Relaxed surfaces of Ni2B (Fddd)

Miller indices refer to the conventional cell with roughly a = 4.2 Å, b = 7.0 Å, c = 14.0 Å. A slab's termination, or an adsorbate's site, needn't be the most stable one. Unless it was free, the lattice is the bulk crystal's, which may come from another functional.

A (101) slab (20 B and 40 Ni atoms), relaxed in r2SCAN:
60
Lattice="7.2202 0 0 0 7.2784 0 0 0 22.7475" pbc="T T F"
B 2.7 0.796 7.214
B 4.52 4.435 7.214
Ni 6.154 1.208 7.302
Ni 1.066 4.847 7.302
Ni 1.53 2.423 7.447
Ni 3.958 2.433 7.414
Ni 3.263 6.072 7.414
Ni 5.69 6.063 7.447
B 4.4 0.411 7.734
B 2.82 4.05 7.734
Ni 6.314 3.548 7.787
Ni 0.906 7.188 7.787
B 6.326 0.15 8.941
B 0.894 3.789 8.941
Ni 2.65 0.707 9.194
Ni 4.57 4.347 9.194
Ni 0.277 1.843 9.397
Ni 5.103 1.854 9.434
Ni 2.117 5.493 9.434
Ni 6.943 5.483 9.397
Ni 2.714 2.984 9.713
Ni 4.506 6.624 9.713
B 6.342 3.494 9.886
B 0.879 7.134 9.886
B 4.515 3.209 10.933
B 2.706 6.848 10.933
Ni 6.31 0.128 11.037
Ni 0.91 3.767 11.037
Ni 1.485 1.253 11.374
Ni 3.874 1.253 11.374
Ni 3.346 4.892 11.374
Ni 5.735 4.892 11.374
Ni 6.31 2.378 11.711
Ni 0.91 6.017 11.711
B 2.706 2.936 11.815
B 4.515 6.576 11.815
B 0.879 2.651 12.862
B 6.342 6.29 12.862
Ni 4.506 3.161 13.035
Ni 2.714 6.8 13.035
Ni 5.103 0.652 13.314
Ni 2.117 4.291 13.314
Ni 0.277 0.663 13.35
Ni 6.943 4.302 13.35
Ni 2.65 1.799 13.553
Ni 4.57 5.438 13.553
B 6.326 2.356 13.807
B 0.894 5.995 13.807
B 4.4 2.095 15.013
Ni 0.906 2.597 14.961
B 2.82 5.734 15.013
Ni 6.314 6.236 14.961
Ni 1.53 0.083 15.3
Ni 3.958 0.073 15.333
Ni 3.263 3.713 15.333
Ni 5.69 3.722 15.3
Ni 6.154 1.299 15.446
Ni 1.066 4.938 15.446
B 2.7 1.71 15.533
B 4.52 5.35 15.533

A (101) slab with H added as an adsorbate (20 B, 1 H and 40 Ni atoms), relaxed in r2SCAN with the first 32 atoms held:
61
Lattice="7.2202 0 0 0 7.2784 0 0 0 22.7475" pbc="T T F"
B 2.7 0.796 5.964
B 4.52 4.435 5.964
Ni 6.154 1.208 6.052
Ni 1.066 4.847 6.052
Ni 1.53 2.423 6.197
Ni 3.958 2.433 6.164
Ni 3.263 6.072 6.164
Ni 5.69 6.063 6.197
B 4.4 0.411 6.484
Ni 6.314 3.548 6.537
B 2.82 4.05 6.484
Ni 0.906 7.188 6.537
B 6.326 0.15 7.691
B 0.894 3.789 7.691
Ni 2.65 0.707 7.944
Ni 4.57 4.347 7.944
Ni 0.277 1.843 8.147
Ni 6.943 5.483 8.147
Ni 5.103 1.854 8.184
Ni 2.117 5.493 8.184
Ni 2.714 2.984 8.463
Ni 4.506 6.624 8.463
B 6.342 3.494 8.636
B 0.879 7.134 8.636
B 4.515 3.209 9.683
B 2.706 6.848 9.683
Ni 6.31 0.128 9.787
Ni 0.91 3.767 9.787
Ni 1.485 1.253 10.124
Ni 3.874 1.253 10.124
Ni 3.346 4.892 10.124
Ni 5.735 4.892 10.124
Ni 6.308 2.38 10.464
Ni 0.912 6.017 10.455
B 2.705 2.934 10.566
B 4.511 6.576 10.562
B 0.871 2.648 11.612
B 6.344 6.29 11.612
Ni 4.495 3.163 11.777
Ni 2.701 6.782 11.809
Ni 0.281 0.656 12.083
Ni 5.105 0.656 12.067
Ni 2.111 4.286 12.062
Ni 6.933 4.305 12.106
Ni 2.65 1.786 12.301
Ni 4.591 5.443 12.303
B 6.318 2.34 12.567
B 0.895 5.98 12.552
Ni 0.899 2.592 13.701
B 4.389 2.075 13.751
B 2.794 5.713 13.757
Ni 6.299 6.218 13.762
Ni 5.669 3.692 14.042
Ni 1.456 0.083 14.109
Ni 3.905 0.061 14.058
Ni 3.247 3.693 14.08
Ni 6.148 1.283 14.232
Ni 1.058 4.915 14.198
B 2.679 1.698 14.283
B 4.491 5.328 14.278
H 7.125 7.186 14.838

A (101) slab with H added as an adsorbate (20 B, 1 H and 40 Ni atoms), relaxed in r2SCAN with the first 32 atoms held:
61
Lattice="7.2202 0 0 0 7.2784 0 0 0 22.7475" pbc="T T F"
B 2.7 0.796 5.964
B 4.52 4.435 5.964
Ni 6.154 1.208 6.052
Ni 1.066 4.847 6.052
Ni 1.53 2.423 6.197
Ni 3.958 2.433 6.164
Ni 3.263 6.072 6.164
Ni 5.69 6.063 6.197
B 4.4 0.411 6.484
Ni 6.314 3.548 6.537
B 2.82 4.05 6.484
Ni 0.906 7.188 6.537
B 6.326 0.15 7.691
B 0.894 3.789 7.691
Ni 2.65 0.707 7.944
Ni 4.57 4.347 7.944
Ni 0.277 1.843 8.147
Ni 6.943 5.483 8.147
Ni 5.103 1.854 8.184
Ni 2.117 5.493 8.184
Ni 2.714 2.984 8.463
Ni 4.506 6.624 8.463
B 6.342 3.494 8.636
B 0.879 7.134 8.636
B 4.515 3.209 9.683
B 2.706 6.848 9.683
Ni 6.31 0.128 9.787
Ni 0.91 3.767 9.787
Ni 1.485 1.253 10.124
Ni 3.874 1.253 10.124
Ni 3.346 4.892 10.124
Ni 5.735 4.892 10.124
Ni 6.312 2.377 10.46
Ni 0.907 6.018 10.467
B 2.705 2.926 10.571
B 4.511 6.576 10.563
B 0.883 2.646 11.598
B 6.34 6.287 11.613
Ni 4.501 3.158 11.775
Ni 2.713 6.801 11.782
Ni 0.276 0.662 12.108
Ni 5.099 0.654 12.064
Ni 2.117 4.286 12.063
Ni 6.944 4.311 12.101
Ni 2.659 1.788 12.341
Ni 4.569 5.432 12.299
B 6.306 2.349 12.549
B 0.905 6.006 12.585
B 4.376 2.07 13.741
Ni 0.862 2.618 13.659
B 2.819 5.699 13.692
Ni 6.315 6.221 13.713
Ni 5.69 3.702 14.04
Ni 3.986 0.006 14.075
Ni 1.548 0.075 14.052
Ni 3.272 3.71 14.073
Ni 6.135 1.286 14.195
Ni 1.072 4.923 14.208
B 4.53 5.319 14.281
B 2.696 1.725 14.353
H 2.229 1.026 15.331

A (101) slab with S added as an adsorbate (20 B, 40 Ni and 1 S atoms), relaxed in r2SCAN with the first 32 atoms held:
61
Lattice="7.2202 0 0 0 7.2784 0 0 0 22.7475" pbc="T T F"
B 2.7 0.796 5.964
B 4.52 4.435 5.964
Ni 6.154 1.208 6.052
Ni 1.066 4.847 6.052
Ni 1.53 2.423 6.197
Ni 3.958 2.433 6.164
Ni 3.263 6.072 6.164
Ni 5.69 6.063 6.197
B 4.4 0.411 6.484
Ni 6.314 3.548 6.537
B 2.82 4.05 6.484
Ni 0.906 7.188 6.537
B 6.326 0.15 7.691
B 0.894 3.789 7.691
Ni 2.65 0.707 7.944
Ni 4.57 4.347 7.944
Ni 0.277 1.843 8.147
Ni 6.943 5.483 8.147
Ni 5.103 1.854 8.184
Ni 2.117 5.493 8.184
Ni 2.714 2.984 8.463
Ni 4.506 6.624 8.463
B 6.342 3.494 8.636
B 0.879 7.134 8.636
B 4.515 3.209 9.683
B 2.706 6.848 9.683
Ni 6.31 0.128 9.787
Ni 0.91 3.767 9.787
Ni 1.485 1.253 10.124
Ni 3.874 1.253 10.124
Ni 3.346 4.892 10.124
Ni 5.735 4.892 10.124
Ni 6.308 2.38 10.447
Ni 0.904 6.017 10.475
B 2.705 2.947 10.555
B 4.517 6.578 10.569
B 0.873 2.648 11.605
B 6.35 6.295 11.627
Ni 4.512 3.167 11.793
Ni 2.719 6.795 11.775
Ni 0.293 0.664 12.111
Ni 5.124 0.681 12.087
Ni 2.105 4.3 12.079
Ni 6.939 4.285 12.099
Ni 2.652 1.795 12.266
Ni 4.575 5.437 12.299
B 6.317 2.332 12.523
B 0.903 5.97 12.605
B 4.392 2.081 13.642
B 2.752 5.71 13.731
Ni 6.306 6.297 13.708
Ni 1.016 2.513 13.777
Ni 1.53 0.032 14.061
Ni 3.951 0.051 14.053
Ni 3.25 3.699 14.073
Ni 5.638 3.802 14.082
Ni 6.155 1.413 14.287
B 2.751 1.651 14.256
Ni 0.995 4.877 14.309
B 4.461 5.38 14.274
S 7.151 3.212 15.48

A (101) slab with S added as an adsorbate (20 B, 40 Ni and 1 S atoms), relaxed in r2SCAN with the first 32 atoms held:
61
Lattice="7.2202 0 0 0 7.2784 0 0 0 22.7475" pbc="T T F"
B 2.7 0.796 5.964
B 4.52 4.435 5.964
Ni 6.154 1.208 6.052
Ni 1.066 4.847 6.052
Ni 1.53 2.423 6.197
Ni 3.958 2.433 6.164
Ni 3.263 6.072 6.164
Ni 5.69 6.063 6.197
B 4.4 0.411 6.484
Ni 6.314 3.548 6.537
B 2.82 4.05 6.484
Ni 0.906 7.188 6.537
B 6.326 0.15 7.691
B 0.894 3.789 7.691
Ni 2.65 0.707 7.944
Ni 4.57 4.347 7.944
Ni 0.277 1.843 8.147
Ni 6.943 5.483 8.147
Ni 5.103 1.854 8.184
Ni 2.117 5.493 8.184
Ni 2.714 2.984 8.463
Ni 4.506 6.624 8.463
B 6.342 3.494 8.636
B 0.879 7.134 8.636
B 4.515 3.209 9.683
B 2.706 6.848 9.683
Ni 6.31 0.128 9.787
Ni 0.91 3.767 9.787
Ni 1.485 1.253 10.124
Ni 3.874 1.253 10.124
Ni 3.346 4.892 10.124
Ni 5.735 4.892 10.124
Ni 6.306 2.378 10.457
Ni 0.914 6.018 10.462
B 2.702 2.919 10.591
B 4.514 6.569 10.566
B 0.885 2.651 11.588
B 6.349 6.295 11.6
Ni 4.497 3.178 11.782
Ni 2.72 6.812 11.771
Ni 5.109 0.651 12.049
Ni 0.278 0.665 12.101
Ni 2.13 4.284 12.074
Ni 6.957 4.324 12.085
Ni 4.576 5.451 12.318
Ni 2.665 1.798 12.378
B 6.289 2.355 12.55
B 0.934 5.968 12.577
B 4.424 2.11 13.648
Ni 0.8 2.587 13.666
B 2.842 5.769 13.692
Ni 6.376 6.234 13.698
Ni 1.546 0.05 14.02
Ni 5.736 3.743 14.037
Ni 3.965 0.087 14.088
Ni 3.364 3.816 14.129
Ni 6.113 1.281 14.204
Ni 1.135 4.898 14.279
B 4.595 5.42 14.294
B 2.735 1.721 14.418
S 1.908 2.945 15.571
